Relaxed structures from a DFT study of the etch step (*Si)SiHCl2 + HCl(g) → *SiH + SiHCl3(g) (HCl breaking the last Si-Si back bond) on Si(111), with one H on each top Si atom

They can include metastable forms, forms that only their symmetry keeps from distorting, and reference structures, such as a clean host or a free molecule. Many lattices were held, and may come from another functional. Learned potentials proposed many of the starting structures, and made any amorphous part.

A slab (2 Cl, 18 H and 55 Si atoms), relaxed in r2SCAN+rVV10 with the first 27 atoms held:
75
Lattice="11.531 0 0 -5.7655 9.9861 0 0 0 25" pbc="T T F"
H 1.922 1.11 6
H 5.765 1.11 6
H 9.609 1.11 6
H 0 4.438 6
H 3.844 4.438 6
H 7.687 4.438 6
H -1.922 7.767 6
H 1.922 7.767 6
H 5.766 7.767 6
Si 1.922 1.11 7.496
Si 5.765 1.11 7.496
Si 9.609 1.11 7.496
Si 0 4.438 7.496
Si 3.844 4.438 7.496
Si 7.687 4.438 7.496
Si -1.922 7.767 7.496
Si 1.922 7.767 7.496
Si 5.766 7.767 7.496
Si 0 0 8.28
Si 3.844 0 8.28
Si 7.687 0 8.28
Si -1.922 3.329 8.28
Si 1.922 3.329 8.28
Si 5.766 3.329 8.28
Si -3.844 6.657 8.28
Si 0 6.657 8.28
Si 3.844 6.657 8.28
Si 3.841 0.002 10.622
Si 7.69 0 10.627
Si -1.921 3.325 10.627
Si 1.924 3.327 10.631
Si 5.769 3.329 10.631
Si 0.002 6.651 10.621
Si 3.847 6.657 10.632
Si 7.686 6.655 10.63
Si 5.764 9.985 10.627
Si 0.002 2.219 11.415
Si 3.847 2.219 11.417
Si 7.689 2.217 11.419
Si -1.92 5.545 11.407
Si 1.925 5.548 11.417
Si 5.766 5.545 11.429
Si -3.844 8.876 11.407
Si -0.002 8.873 11.383
Si 3.846 8.876 11.419
Si -0.004 8.87 13.717
Si 0.003 2.215 13.766
Si 3.852 2.209 13.773
Si 7.69 2.215 13.77
Si -1.918 5.546 13.754
Si 1.92 5.553 13.771
Si 5.779 5.552 13.79
Si -3.841 8.876 13.753
Si 3.844 8.874 13.773
Si 1.925 1.104 14.526
Si 5.775 1.082 14.513
Si 9.613 1.107 14.53
Si -0.001 4.435 14.525
Si 3.847 4.436 14.528
Si 7.704 4.434 14.535
Si -1.916 7.767 14.508
Si 1.906 7.779 14.514
Si 5.774 7.777 14.536
H 5.786 1.004 16.001
H 1.922 1.092 16.022
H 9.615 1.11 16.025
H -0.012 4.441 16.02
H 7.74 4.446 16.028
H -1.899 7.777 16.003
H 1.843 7.819 16.002
H 5.807 7.803 16.027
Si 3.694 4.346 16.859
H 2.472 3.652 17.321
Cl 5.291 3.348 17.678
Cl 3.656 6.227 17.684

A slab (3 Cl, 19 H and 55 Si atoms), relaxed in r2SCAN+rVV10 with the first 27 atoms held:
77
Lattice="11.531 0 0 -5.7655 9.9861 0 0 0 25" pbc="T T F"
H 1.922 1.11 6
H 5.765 1.11 6
H 9.609 1.11 6
H 0 4.438 6
H 3.844 4.438 6
H 7.687 4.438 6
H -1.922 7.767 6
H 1.922 7.767 6
H 5.766 7.767 6
Si 1.922 1.11 7.496
Si 5.765 1.11 7.496
Si 9.609 1.11 7.496
Si 0 4.438 7.496
Si 3.844 4.438 7.496
Si 7.687 4.438 7.496
Si -1.922 7.767 7.496
Si 1.922 7.767 7.496
Si 5.766 7.767 7.496
Si 0 0 8.28
Si 3.844 0 8.28
Si 7.687 0 8.28
Si -1.922 3.329 8.28
Si 1.922 3.329 8.28
Si 5.766 3.329 8.28
Si -3.844 6.657 8.28
Si 0 6.657 8.28
Si 3.844 6.657 8.28
Si -0.001 0 10.628
Si 3.84 0.001 10.623
Si 7.69 -0.001 10.623
Si -1.921 3.327 10.628
Si 1.922 3.329 10.631
Si 5.768 3.329 10.632
Si 0 6.654 10.623
Si 3.847 6.657 10.633
Si 7.686 6.656 10.631
Si 0.001 2.218 11.418
Si 3.846 2.219 11.416
Si 7.69 2.215 11.413
Si -1.92 5.547 11.41
Si 1.924 5.549 11.417
Si 5.767 5.546 11.432
Si -3.844 8.877 11.41
Si -0.003 8.875 11.386
Si 3.845 8.877 11.415
Si -0.009 8.873 13.721
Si 0.001 2.219 13.77
Si 3.85 2.211 13.77
Si 7.691 2.213 13.76
Si -1.916 5.551 13.757
Si 1.918 5.558 13.772
Si 5.787 5.558 13.793
Si -3.841 8.877 13.758
Si 3.845 8.877 13.765
Si 1.923 1.105 14.528
Si 5.775 1.089 14.511
Si 9.611 1.107 14.529
Si -0.001 4.438 14.529
Si 3.851 4.442 14.518
Si 7.71 4.427 14.53
Si -1.918 7.77 14.518
Si 1.907 7.787 14.511
Si 5.77 7.784 14.54
H 5.783 1.025 16.001
H 1.924 1.095 16.022
H 9.602 1.104 16.024
H -0.011 4.443 16.023
H 7.755 4.41 16.019
H -1.895 7.783 16.011
H 1.848 7.831 15.999
H 5.784 7.817 16.03
Si 3.704 4.362 16.848
H 2.523 3.616 17.335
Cl 5.352 3.428 17.684
Cl 3.622 6.235 17.682
H 6.696 5.507 18.187
Cl 7.564 6.449 18.296

A slab (3 Cl, 19 H and 55 Si atoms), relaxed in r2SCAN+rVV10 with the first 27 atoms held:
77
Lattice="11.531 0 0 -5.7655 9.9861 0 0 0 25" pbc="T T F"
H 1.922 1.11 6
H 5.765 1.11 6
H 9.609 1.11 6
H 0 4.438 6
H 3.844 4.438 6
H 7.687 4.438 6
H -1.922 7.767 6
H 1.922 7.767 6
H 5.766 7.767 6
Si 1.922 1.11 7.496
Si 5.765 1.11 7.496
Si 9.609 1.11 7.496
Si 0 4.438 7.496
Si 3.844 4.438 7.496
Si 7.687 4.438 7.496
Si -1.922 7.767 7.496
Si 1.922 7.767 7.496
Si 5.766 7.767 7.496
Si 0 0 8.28
Si 3.844 0 8.28
Si 7.687 0 8.28
Si -1.922 3.329 8.28
Si 1.922 3.329 8.28
Si 5.766 3.329 8.28
Si -3.844 6.657 8.28
Si 0 6.657 8.28
Si 3.844 6.657 8.28
Si 0 -0.001 10.627
Si 3.845 0 10.63
Si 7.689 -0.001 10.627
Si -1.92 3.328 10.626
Si 1.924 3.326 10.631
Si 5.765 3.325 10.631
Si -3.842 6.655 10.627
Si 0 6.657 10.625
Si 3.845 6.657 10.628
Si 0 2.218 11.412
Si 3.845 2.217 11.43
Si 7.691 2.218 11.412
Si -1.919 5.547 11.412
Si 1.922 5.547 11.409
Si 5.767 5.545 11.411
Si -3.843 8.874 11.409
Si 0.003 8.875 11.41
Si 3.845 8.876 11.415
Si -0.001 2.218 13.761
Si 3.847 2.216 13.792
Si 7.694 2.219 13.761
Si -1.917 5.548 13.761
Si 1.922 5.549 13.757
Si 5.773 5.549 13.761
Si -3.841 8.87 13.756
Si 0.003 8.871 13.758
Si 3.847 8.877 13.766
Si 1.912 1.098 14.522
Si 5.781 1.099 14.523
Si 9.612 1.109 14.528
Si 0.004 4.436 14.524
Si 7.695 4.438 14.522
Si 3.846 4.451 14.519
Si -1.919 7.766 14.523
Si 1.925 7.765 14.524
Si 5.77 7.766 14.524
H 1.865 1.068 16.015
H 5.823 1.067 16.017
H 9.609 1.11 16.023
H 0.004 4.438 16.019
H 7.702 4.441 16.015
H 3.833 4.504 16.013
H -1.92 7.77 16.018
H 1.923 7.765 16.02
H 5.775 7.768 16.019
H 3.748 2.149 16.912
Si 4.073 2.45 18.306
Cl 5.849 3.429 18.393
Cl 2.61 3.616 19.092
Cl 4.203 0.711 19.343

A slab (3 Cl, 19 H and 55 Si atoms), relaxed in r2SCAN+rVV10 with the first 27 atoms held:
77
Lattice="11.531 0 0 -5.7655 9.9861 0 0 0 25" pbc="T T F"
H 1.922 1.11 6
H 5.765 1.11 6
H 9.609 1.11 6
H 0 4.438 6
H 3.844 4.438 6
H 7.687 4.438 6
H -1.922 7.767 6
H 1.922 7.767 6
H 5.766 7.767 6
Si 1.922 1.11 7.496
Si 5.765 1.11 7.496
Si 9.609 1.11 7.496
Si 0 4.438 7.496
Si 3.844 4.438 7.496
Si 7.687 4.438 7.496
Si -1.922 7.767 7.496
Si 1.922 7.767 7.496
Si 5.766 7.767 7.496
Si 0 0 8.28
Si 3.844 0 8.28
Si 7.687 0 8.28
Si -1.922 3.329 8.28
Si 1.922 3.329 8.28
Si 5.766 3.329 8.28
Si -3.844 6.657 8.28
Si 0 6.657 8.28
Si 3.844 6.657 8.28
Si 0 0.001 10.628
Si 3.841 0.002 10.623
Si 7.689 0 10.624
Si -1.922 3.327 10.628
Si 1.923 3.328 10.631
Si 5.768 3.33 10.632
Si 0 6.651 10.623
Si 3.847 6.657 10.632
Si 7.686 6.656 10.631
Si 0.001 2.219 11.417
Si 3.847 2.219 11.418
Si 7.689 2.217 11.415
Si -1.922 5.545 11.412
Si 1.924 5.548 11.416
Si 5.766 5.547 11.432
Si -3.843 8.877 11.409
Si -0.002 8.872 11.385
Si 3.844 8.877 11.414
Si -0.008 8.87 13.719
Si 0.001 2.218 13.768
Si 3.85 2.209 13.774
Si 7.69 2.216 13.765
Si -1.923 5.549 13.761
Si 1.916 5.556 13.77
Si 5.782 5.556 13.794
Si -3.838 8.877 13.756
Si 3.843 8.878 13.764
Si 1.922 1.105 14.529
Si 5.777 1.085 14.512
Si 9.61 1.108 14.53
Si -0.004 4.437 14.527
Si 3.846 4.439 14.522
Si 7.702 4.429 14.542
Si -1.916 7.768 14.518
Si 1.908 7.783 14.512
Si 5.771 7.785 14.531
H 5.79 1.01 16.001
H 1.922 1.096 16.025
H 9.609 1.107 16.024
H -0.012 4.443 16.022
H 7.732 4.424 16.033
H -1.893 7.784 16.011
H 1.852 7.82 16.001
H 5.788 7.833 16.02
Si 3.693 4.36 16.852
H 2.439 3.742 17.335
Cl 5.247 3.32 17.697
Cl 3.745 6.258 17.678
H 6.213 6.362 18.16
Cl 7.465 6.616 18.307

A slab (3 Cl, 19 H and 55 Si atoms), relaxed in r2SCAN+rVV10 with the first 27 atoms held:
77
Lattice="11.531 0 0 -5.7655 9.9861 0 0 0 25" pbc="T T F"
H 1.922 1.11 6
H 5.765 1.11 6
H 9.609 1.11 6
H 0 4.438 6
H 3.844 4.438 6
H 7.687 4.438 6
H -1.922 7.767 6
H 1.922 7.767 6
H 5.766 7.767 6
Si 1.922 1.11 7.496
Si 5.765 1.11 7.496
Si 9.609 1.11 7.496
Si 0 4.438 7.496
Si 3.844 4.438 7.496
Si 7.687 4.438 7.496
Si -1.922 7.767 7.496
Si 1.922 7.767 7.496
Si 5.766 7.767 7.496
Si 0 0 8.28
Si 3.844 0 8.28
Si 7.687 0 8.28
Si -1.922 3.329 8.28
Si 1.922 3.329 8.28
Si 5.766 3.329 8.28
Si -3.844 6.657 8.28
Si 0 6.657 8.28
Si 3.844 6.657 8.28
Si -0.001 0 10.628
Si 3.839 0.001 10.623
Si 7.689 0 10.625
Si -1.921 3.327 10.628
Si 1.923 3.329 10.631
Si 5.768 3.329 10.632
Si 0.002 6.653 10.622
Si 3.847 6.657 10.632
Si 7.686 6.656 10.63
Si 0.002 2.219 11.417
Si 3.846 2.218 11.417
Si 7.689 2.216 11.415
Si -1.919 5.547 11.408
Si 1.925 5.548 11.418
Si 5.767 5.546 11.43
Si -3.845 8.876 11.411
Si -0.003 8.874 11.385
Si 3.845 8.877 11.416
Si -0.009 8.872 13.72
Si 0.002 2.219 13.769
Si 3.848 2.209 13.772
Si 7.691 2.215 13.765
Si -1.917 5.551 13.755
Si 1.917 5.558 13.773
Si 5.782 5.556 13.792
Si -3.842 8.875 13.76
Si 3.844 8.877 13.767
Si 1.921 1.103 14.53
Si 5.775 1.087 14.513
Si 9.612 1.108 14.53
Si -0.002 4.438 14.528
Si 3.847 4.439 14.52
Si 7.708 4.432 14.531
Si -1.918 7.769 14.517
Si 1.906 7.787 14.513
Si 5.769 7.781 14.541
H 5.782 1.019 16.003
H 1.921 1.093 16.025
H 9.609 1.109 16.024
H -0.01 4.444 16.023
H 7.756 4.429 16.02
H -1.896 7.779 16.01
H 1.846 7.831 16.001
H 5.786 7.809 16.032
Si 3.704 4.353 16.851
H 2.536 3.593 17.344
Cl 5.369 3.436 17.672
Cl 3.607 6.225 17.688
H 6.661 5.54 18.214
Cl 7.522 6.486 18.347
